Relaxed point defects in SiW4B4 (Immm)

Each is one defect in a periodic cell, named by the atoms that it adds and removes. Nearby atoms may have rearranged, and its site needn't be the most stable one. Unless it was free, the lattice is the bulk crystal's, which may come from another functional.

One interstitial H atom (B16HSi4W16), relaxed in r2SCAN with the lattice free:
37
Lattice="1.5511 -1.5746 -9.8584 9.2847 -0.0091 -19.7187 9.2843 -6.2882 -19.7219" pbc="T T T"
B 18.591 -7.844 -46.002
B 17.046 -6.273 -42.754
Si 15.611 -6.434 -39.451
B 15.492 -6.272 -37.145
B 13.941 -6.275 -36.137
W 15.491 -4.701 -35.398
W 13.95 -6.273 -33.637
B 12.4 -7.84 -32.898
B 13.95 -4.702 -31.894
W 12.385 -3.133 -31.182
W 12.411 -6.268 -31.138
Si 10.853 -7.824 -29.59
H 13.144 -3.369 -29.585
W 12.403 -6.263 -28.043
W 12.373 -3.128 -27.995
B 10.849 -4.709 -27.271
B 10.851 -1.551 -27.274
B 9.305 -4.704 -26.276
W 10.851 -6.271 -25.531
W 10.844 -3.127 -25.518
W 9.302 -4.7 -23.785
W 9.292 -1.556 -23.795
B 7.76 -3.134 -23.038
B 10.846 -3.13 -23.038
B 9.307 -6.26 -22.041
B 9.304 -3.138 -22.043
W 7.759 -4.697 -21.277
W 7.786 -1.563 -21.298
Si 9.276 -3.157 -19.728
Si 6.29 -3.034 -19.727
W 7.752 -4.695 -18.179
W 7.779 -1.559 -18.155
B 6.21 -3.123 -17.426
B 4.66 -3.12 -16.421
W 6.206 -1.554 -15.68
W 4.667 -3.125 -13.923
B 4.665 -1.553 -12.173
